Relaxed structures: amorphous La41Al35Hf24 oxide

A learned potential made each cell by melting and quenching, and DFT then relaxed it at 0 K.

A cell of the glass, with its volume free (Al13Hf9La15O60), relaxed in r2SCAN+rVV10:
97
Lattice="11.1271 0 0 0 11.1271 0 0 0 11.1271" pbc="T T T"
O 2.613 0.24 0.021
Al 0.797 0.426 0.007
O 9.41 4.023 0.117
O 0.085 9.935 0.168
O 4.966 9.812 0.324
Al 6.408 8.7 0.476
O 2.74 8.546 0.664
La 7.025 4.42 0.778
O 7.937 9.489 0.899
La 2.908 2.556 1.03
Al 3.343 10.186 1.223
O 6.024 7.146 1.301
Hf 0.793 8.442 1.327
O 0.638 1.583 1.376
O 4.73 4.128 1.445
O 9.563 6.3 1.441
La 3.48 6.37 1.616
O 7.865 2.665 2.072
La 10.12 3.101 2.202
O 1.652 9.922 2.406
Al 8.469 9.833 2.526
O 9.245 0.394 2.591
O 10.169 8.893 2.556
O 3.99 11.024 2.626
O 1.385 7.077 2.725
Al 9.41 7.283 2.83
O 6.952 10.587 3.13
O 4.749 8.515 3.157
O 3.103 2.962 3.334
O 6.791 5.065 3.311
O 7.932 8.072 3.382
Al 5.308 10.21 3.398
Hf 5.006 3.84 3.473
O 0.778 4.41 3.544
Hf 6.112 7.017 3.478
O 5.689 1.957 3.615
Hf 7.596 1.359 3.67
O 4.288 5.82 3.71
La 0.037 11.062 3.697
Al 0.707 6.082 4.048
O 10.132 6.557 4.237
O 8.921 2.768 4.465
Al 1.76 3.235 4.462
La 2.759 9.277 4.494
O 0.409 2.078 4.7
O 9.203 10.531 5.067
O 5.043 10.166 5.17
O 1.717 6.463 5.416
O 5.363 3.876 5.503
O 6.132 7.162 5.475
O 2.421 0.163 5.642
O 7.077 1.07 5.72
Al 10.193 2.689 5.669
La 7.591 4.55 5.7
O 0.654 9.138 5.676
La 9.384 8.307 5.827
La 4.485 1.44 5.887
O 2.61 3.463 5.951
O 10.102 4.275 6.321
La 3.734 5.42 6.331
O 3.481 8.131 6.508
Hf 5.425 8.803 6.625
Hf 8.388 0.079 6.844
O 9.881 1.525 6.956
Hf 1.436 7.73 7.049
O 8.374 6.251 7.221
O 7.428 9.084 7.174
O 10.757 7.065 7.292
La 0.801 0.021 7.375
Al 10.018 5.534 7.486
O 7.539 3.459 7.746
O 9.907 9.954 7.673
O 5.119 1.736 8.092
O 4.844 10.058 8.133
O 5.364 7.222 8.185
O 2.22 6.293 8.331
O 4.797 4.451 8.404
O 1.622 9.253 8.416
Al 6.006 3.177 8.567
Hf 7.436 7.333 8.707
O 8.032 0.466 8.877
O 10.432 4.815 9.003
La 9.231 2.639 9.208
Al 5.105 5.862 9.31
La 3.542 8.698 9.47
La 5.881 0.311 9.741
O 11.058 0.942 9.681
O 9.181 7.356 9.793
O 6.765 5.819 9.875
O 6.84 8.858 9.874
La 9.335 9.84 9.946
Al 2.119 5.73 9.989
O 6.576 2.732 10.205
O 3.807 6.355 10.37
Hf 10.171 5.891 10.696
O 0.876 6.772 10.897
O 2.076 4.347 11.051

A cell of the glass, with its volume free (Al14Hf9La16O63), relaxed in r2SCAN+rVV10:
102
Lattice="11.1904 0 0 0 11.1904 0 0 0 11.1904" pbc="T T T"
Al 8.828 3.743 0.214
O 6.578 0.389 0.339
O 9.55 0.884 0.733
Al 11.099 1.92 0.673
La 3.29 8.813 0.82
O 3.504 1.933 0.917
O 1.3 3.153 0.943
O 8.535 9.199 0.884
La 5.813 2.442 1.206
O 7.169 7.19 1.222
O 5.137 4.816 1.268
O 10.163 3.545 1.495
Al 0.425 4.607 1.453
O 7.803 4.221 1.631
Al 6.717 5.555 1.627
O 10.976 9.386 2.144
O 0.536 1.217 2.291
O 4.361 7.34 2.289
La 7.978 10.924 2.261
La 9.767 7.489 2.392
Hf 2.354 2.31 2.617
O 2.747 4.332 2.571
O 2.417 10.143 2.673
O 0.345 5.695 2.806
O 5.336 9.981 2.792
Hf 6.108 8.121 3.011
O 6.977 1.862 3.105
Hf 4.339 5.452 3.175
O 6.444 5.993 3.336
O 4.183 1.65 3.389
Hf 0.501 10.766 3.37
La 9.065 3.09 3.556
O 7.999 8.821 3.694
Al 1.462 5.051 4.037
Hf 3.878 10.812 3.97
O 9.698 11.119 3.975
O 1.083 3.281 4.105
O 1.925 0.783 4.438
O 2.904 6.087 4.419
O 4.93 4.039 4.527
O 10.354 7.88 4.581
O 9.124 4.888 4.823
Hf 5.787 2.207 4.885
O 5.598 7.855 4.904
Hf 9.348 9.481 5.251
O 5.161 0.363 5.433
Al 1.149 2.06 5.393
O 3.337 9.415 5.366
O 7.747 2.394 5.519
O 0.934 5.47 5.726
La 7.466 6.391 5.665
La 1.432 7.758 5.75
O 10.63 1.985 5.945
O 0.085 9.958 5.864
Al 4.481 8.329 6.149
Al 8.949 1.518 6.468
La 3.656 4.613 6.636
O 8.388 11.033 6.613
O 2.203 2.588 6.653
O 8.311 8.434 6.659
O 5.241 2.704 6.845
La 10.377 4.502 6.754
O 5.828 5.635 6.991
O 3.482 7.131 6.999
O 5.473 8.962 7.47
La 4.049 0.715 7.575
Al 0.506 10.107 7.615
O 8.506 5.53 7.699
O 1.922 11.103 7.735
Hf 7.285 9.763 7.787
O 8.885 2.426 7.966
O 0.886 8.42 8.025
La 6.814 3.895 8.277
La 0.807 1.813 8.596
O 10.821 5.909 8.645
O 10.542 10.965 8.652
O 6.116 0.111 8.817
O 1.244 4.051 9.045
La 5.004 7.008 8.991
O 4.696 4.664 9.148
Al 9.082 6.461 9.246
O 3.126 2.003 9.422
O 7.424 7.084 9.612
O 8.052 9.677 9.585
Hf 0.949 7.244 9.695
La 8.438 1.003 9.787
Al 10.952 4.575 9.913
O 2.934 6.784 10.151
O 10.107 7.709 10.18
O 10.356 2.851 10.347
O 9.244 5.116 10.431
Al 5.61 10.622 10.421
O 7.433 2.958 10.56
La 3.022 4.292 10.627
O 3.855 10.76 10.623
Al 2.825 0.971 10.802
O 5.705 8.885 10.775
O 1.059 0.789 10.881
Al 7.461 8.346 10.897
La 10.542 9.908 10.888
O 1.295 8.731 10.96
O 0.639 5.546 11.175

A cell of the glass, with its volume free (Al13Hf9La15O60), relaxed in r2SCAN+rVV10:
97
Lattice="11.0314 0 0 0 11.0314 0 0 0 11.0314" pbc="T T T"
La 0.837 1.594 0.038
La 4.187 2.528 0.18
O 10.729 10.275 0.292
O 6.281 0.373 0.415
O 6.642 2.845 0.672
Al 9.036 10.424 0.652
O 2.779 10.94 0.843
O 10.605 3.75 1.129
La 1.749 5.187 1.233
Al 4.696 6.592 1.348
O 4.204 4.895 1.372
O 0.273 7.091 1.428
La 4.918 9.903 1.371
O 8.275 9.097 1.479
O 8.745 0.862 1.625
O 2.333 2.626 1.656
La 9.073 6.872 1.685
La 1.255 9.091 1.679
O 3.427 7.655 2.005
O 6.316 6.535 2.068
O 4.686 1.223 2.281
Hf 6.773 1.628 2.37
O 0.682 0.513 2.583
Hf 2.667 0.979 2.736
Al 9.895 3.904 2.754
O 8.366 3.052 2.951
O 6.751 10.73 3.125
Al 8.066 9.577 3.174
Hf 9.926 1.062 3.368
O 9.826 5.501 3.369
O 2.072 4.965 3.526
O 3.039 10.092 3.479
O 5.231 8.675 3.561
O 9.628 10.141 3.713
O 10.808 2.942 3.903
La 4.146 4.122 3.907
Al 3.452 8.23 3.922
O 7.995 8.019 4.001
O 6.014 2.38 4.102
Hf 6.27 6.939 4.067
O 1.608 7.99 4.166
O 3.051 1.981 4.423
O 6.557 4.995 4.571
O 4.227 6.581 4.745
O 8.43 1.335 4.786
La 0.555 6.001 4.946
Hf 7.595 3.313 4.989
La 5.212 10.776 5.018
O 10.795 0.888 5.439
La 1.185 9.846 5.554
Al 10.795 2.653 5.666
O 3.727 8.91 5.768
Al 9.066 0.179 6.03
Al 2.564 2.179 6.069
O 9.544 6.781 6.104
O 6.312 7.662 6.066
O 7.445 10.264 6.104
Hf 8.318 8.338 6.188
O 9.369 3.501 6.279
Al 4.563 7.455 6.335
O 1.219 3.255 6.401
O 9.957 9.628 6.424
O 2.478 0.523 6.605
O 3.861 3.217 6.665
O 6.872 2.759 6.761
O 5.043 0.351 7.3
O 1.099 6.289 7.404
O 9.129 0.914 7.646
Hf 5.234 2.363 7.926
O 4.235 6.773 7.885
O 1.702 9.172 7.879
Hf 8.571 2.814 8.159
O 8.118 8.349 8.18
La 2.517 4.599 8.341
La 9.561 6.138 8.317
Hf 3.032 10.804 8.403
O 7.682 4.614 8.562
Al 1.323 7.592 8.59
La 6.68 10.207 8.563
La 10.394 10.071 8.841
O 10.349 3.99 8.999
O 6.834 1.742 9.067
O 1.29 0.422 9.211
O 3.827 1.435 9.226
O 4.82 3.892 9.239
O 10.789 7.838 9.318
O 4.338 9.376 9.279
Al 4.058 7.616 9.423
O 2.443 7.026 9.839
O 8.376 10.825 10.125
O 8.964 2.415 10.29
O 2.034 3.701 10.327
La 6.483 5.029 10.391
Al 9.7 3.966 10.649
Al 7.513 1.445 10.676
O 5.125 7.11 10.735
O 8.788 5.443 10.92

A cell of the glass, with its volume free (Al13Hf9La15O60), relaxed in r2SCAN+rVV10:
97
Lattice="10.9506 0 0 0 10.9506 0 0 0 10.9506" pbc="T T T"
O 10.014 6.854 0.107
O 1.751 5.993 0.151
La 5.862 0.366 0.523
La 5.734 4.598 0.743
Al 1.789 4.373 0.757
O 9.943 1.56 0.901
O 3.41 3.642 0.897
La 7.245 8.077 1.2
O 0.417 9.641 1.235
Al 2.229 9.982 1.239
Al 8.933 2.935 1.306
O 5.026 6.768 1.321
O 7.227 2.617 1.559
O 7.977 5.727 1.574
O 2.689 8.301 1.679
Hf 9.596 10.767 1.67
La 0.557 7.183 1.83
O 5.273 9.316 2.006
O 7.697 10.401 2.003
O 1.167 4.438 2.42
Al 4.243 7.939 2.366
O 2.339 0.192 2.534
O 5.338 1.138 2.833
La 3.212 2.424 2.875
O 9.529 3.41 2.872
Al 6.451 2.481 3.116
O 5.241 3.755 3.199
O 10.2 0.001 3.561
Al 0.16 3.517 3.571
La 8.392 5.418 3.824
O 10.037 7.173 3.75
O 1.11 2.122 4.034
O 4.185 7.753 4.085
O 7.033 7.844 4.105
La 5.507 10.201 4.172
Hf 1.181 10.886 4.2
O 1.249 8.863 4.406
O 7.242 2.8 4.641
O 6.357 5.507 4.773
O 3.385 3.408 5.033
Al 5.461 6.977 5.03
O 10.593 4.354 5.09
Al 10.897 7.907 5.075
O 3.223 10.693 5.144
O 7.583 10.389 5.263
La 9.079 1.179 5.446
Hf 5.334 3.89 5.42
Hf 7.959 8.518 5.769
O 0.417 0.498 6.024
O 9.919 9.05 6.002
O 4.288 5.867 6.099
La 1.996 4.943 6.179
O 5.661 8.438 6.182
O 8.461 6.281 6.311
O 0.768 6.961 6.295
O 5.273 2.077 6.408
La 2.851 8.445 6.351
La 2.972 1.513 6.578
Hf 9.675 4.64 6.922
O 8.847 2.936 7.302
Al 10.808 10.128 7.293
O 6.145 4.662 7.535
O 1.596 9.904 7.624
O 9.441 0.289 7.744
O 3.431 3.817 7.787
O 0.435 4.33 7.824
O 7.702 8.331 7.857
O 6.618 10.813 7.932
Al 4.377 5.488 8.006
O 2.74 6.502 8.134
Hf 7.279 6.273 8.177
Hf 5.688 9.095 8.201
La 6.684 2.2 8.267
O 5.361 7.042 8.462
O 3.809 9.451 8.535
O 9.159 5.584 8.737
O 10.219 9.02 8.698
O 2.893 1.289 8.826
La 0.432 6.714 8.964
Hf 8.339 10.129 9.095
Al 2.387 10.5 9.263
La 10.469 2.153 9.475
Hf 3.375 3.089 9.705
O 0.668 0.134 9.839
O 4.326 5.027 9.803
O 7.927 0.951 9.963
O 1.496 8.538 10.087
O 6.51 9.269 10.133
O 5.234 2.377 10.19
O 7.189 6.122 10.192
La 3.568 7.403 10.292
Al 0.007 9.495 10.306
O 1.394 3.288 10.377
O 9.191 3.882 10.818
Al 8.797 5.598 10.793
O 9.226 9.6 10.916
O 3.273 10.488 10.892

A cell of the glass, with its volume free (Al13Hf9La15O60), relaxed in r2SCAN+rVV10:
97
Lattice="11.0355 0 0 0 11.0355 0 0 0 11.0355" pbc="T T T"
O 8.59 1.73 0.077
Al 3.219 3.068 0.092
O 9.081 9.573 0.077
O 2.138 4.578 0.193
Hf 6.087 6.356 0.234
La 4.797 10.309 0.415
La 0.034 1.56 0.579
O 10.021 5.027 0.607
O 4.768 3.124 0.86
O 3.291 8.608 1.009
O 7.265 4.534 1.126
O 8.061 6.986 1.178
O 2.298 2.257 1.382
O 4.466 6.311 1.492
O 1.288 10.922 1.504
Al 8.044 1.102 1.582
Hf 1.361 8.959 1.648
Al 8.719 5.438 1.718
O 6.873 10.863 1.666
Al 6.09 3.455 1.926
La 8.468 9.089 2.176
O 4.508 0.362 2.542
O 9.385 0.353 2.469
O 2.006 6.904 2.493
O 5.818 8.407 2.472
O 7.041 2.115 2.619
O 10.542 2.675 2.673
O 10.745 8.287 2.668
Hf 2.632 0.87 2.841
La 3.043 4.485 2.767
Hf 3.915 7.798 2.9
O 5.322 4.231 3.227
Al 6.103 0.611 3.257
O 2.559 9.512 3.331
O 9.333 5.339 3.409
Al 10.391 3.927 3.856
Hf 0.466 6.794 3.883
O 3.14 2.447 3.994
Hf 10.258 1.087 4.123
O 0.85 4.82 4.085
Al 6.292 8.653 4.132
O 1.119 0.764 4.195
O 6.924 10.305 4.27
O 4.399 6.339 4.383
O 7.612 7.669 4.673
O 5.635 1.391 4.844
Al 5.555 4.975 4.771
O 4.804 8.986 4.947
O 9.872 2.81 5.208
O 7.27 4.882 5.16
Al 8.477 6.174 5.222
O 10.101 7.048 5.312
O 1.684 7.501 5.281
Al 3.974 2.17 5.546
O 10.211 10.638 5.469
La 1.609 9.95 5.568
O 4.867 3.752 5.843
O 3.577 0.276 5.961
Hf 5.612 10.734 6.104
La 7.356 2.597 6.358
La 8.802 9.027 6.436
La 3.943 7.484 6.616
O 7.481 11.002 6.865
O 2.738 2.518 6.961
O 8.631 6.215 7.08
O 5.663 6.282 7.298
O 5.253 1.429 7.445
La 0.599 6.697 7.361
O 1.494 0.184 7.564
O 5.103 9.386 7.592
La 0.253 2.133 7.745
O 2.112 8.482 7.92
O 2.747 5.829 7.973
Al 7.173 5.796 7.967
Hf 3.418 0.884 8.12
O 8.986 2.178 8.107
O 6.92 4.018 8.124
La 4.357 4.135 8.119
O 10.535 8.82 8.137
O 7.791 8.693 8.571
Al 6.132 9.069 8.974
Hf 1.145 9.834 9.123
La 8.47 0.035 9.264
O 3.236 2.362 9.549
O 10.928 0.423 9.552
O 0.411 6.165 9.615
O 7.575 6.028 9.705
O 3.004 10.591 9.664
O 10.998 3.32 9.795
O 6.249 10.647 9.765
La 8.472 3.713 9.877
O 4.833 5.386 10.088
La 9.431 7.606 10.066
La 2.951 6.822 10.324
O 5.486 8.068 10.309
Al 0.445 4.775 10.653
O 0.912 8.59 10.744

A cell of the glass, with its volume free (Al13Hf9La17O63), relaxed in r2SCAN+rVV10:
102
Lattice="11.4667 0 0 0 11.4667 0 0 0 11.4667" pbc="T T T"
O 6.945 6.559 0.132
Al 0.613 7.512 0.142
O 11.315 3.761 0.316
O 4.6 8.415 0.286
O 1.152 5.903 0.541
Hf 9.321 3.304 0.589
O 3.216 0.684 0.786
La 2.049 10.153 0.885
La 8.977 7.083 1.238
Hf 1.891 4.265 1.438
O 6.047 4.168 1.547
Al 4.331 7.547 1.736
O 0.287 8.328 1.672
O 9.611 10.726 1.735
O 8.533 1.945 1.765
O 3.421 5.958 1.78
O 9.286 4.866 1.884
Al 3.208 1.665 2.248
O 1.483 2.036 2.558
O 3.578 3.434 2.579
O 3.309 8.712 2.585
Al 9.164 0.626 2.725
O 5.639 6.962 2.816
La 6.385 2.18 3.108
Hf 4.877 5.088 3.072
O 0.922 4.825 3.184
O 1.398 10.733 3.226
O 4.37 0.843 3.278
O 8.868 7.933 3.343
La 1.778 7.064 3.409
La 10.626 9.478 3.539
O 7.724 0.282 3.605
Al 0.794 0.853 3.677
O 10.516 0.738 3.821
La 10.037 5.148 4.19
O 6.007 4.091 4.422
La 3.935 10.192 4.421
O 3.538 5.697 4.611
O 8.791 3.047 4.721
O 11.299 7.261 4.663
La 7.114 7.714 4.863
La 2.107 3.698 5.04
O 6.255 10.161 5.226
Al 7.294 0.076 5.27
O 1.145 1.404 5.315
O 8.09 5.627 5.522
O 2.211 8.31 5.486
O 6.515 1.65 5.6
O 4.958 8.039 5.71
O 11.274 4.043 5.89
Hf 7.451 3.801 5.954
O 10.697 9.524 6.026
La 10.295 1.788 6.242
O 8.683 11.416 6.313
O 3.511 2.642 6.419
Hf 3.551 6.88 6.475
Hf 0.446 7.966 6.478
O 4.054 11.351 6.476
O 1.661 5.934 6.758
O 8.049 8.642 6.891
Al 9.246 9.912 6.963
Hf 5.159 1.686 7.163
La 2.155 0.815 7.376
O 8.814 3.184 7.528
O 10.661 6.741 7.506
O 6.106 3.458 7.591
O 4.571 5.626 7.639
La 5.525 9.599 7.565
Hf 0.135 4.91 7.738
O 11.405 0.52 8.144
O 3.498 8.159 8.074
O 1.064 3.046 8.177
O 0.993 9.279 8.19
O 6.019 0.311 8.363
Al 5.936 4.994 8.488
O 7.617 5.446 8.531
O 9.691 9.866 8.703
O 3.816 1.869 8.856
La 8.831 7.455 8.902
Al 8.607 4.057 9.036
Al 11.345 10.431 8.954
La 3.13 4.144 9.15
O 6.461 8.151 9.13
Al 2.465 8.98 9.197
O 10.237 4.602 9.416
O 1.201 5.423 9.413
O 3.224 10.521 9.611
O 5.333 4.666 10.112
La 0.515 1.865 10.303
La 4.779 0.512 10.444
O 0.15 10.914 10.641
O 9.76 1.799 10.726
O 7.906 3.934 10.746
Al 11.45 5.239 10.679
O 1.768 8.418 10.717
O 10.605 6.851 10.858
Hf 6.421 8.542 10.993
La 8.951 10.993 11.02
O 8.486 8.671 11.086
O 6.579 10.578 11.102
O 2.395 3.289 11.234
Al 6.454 4.865 11.444
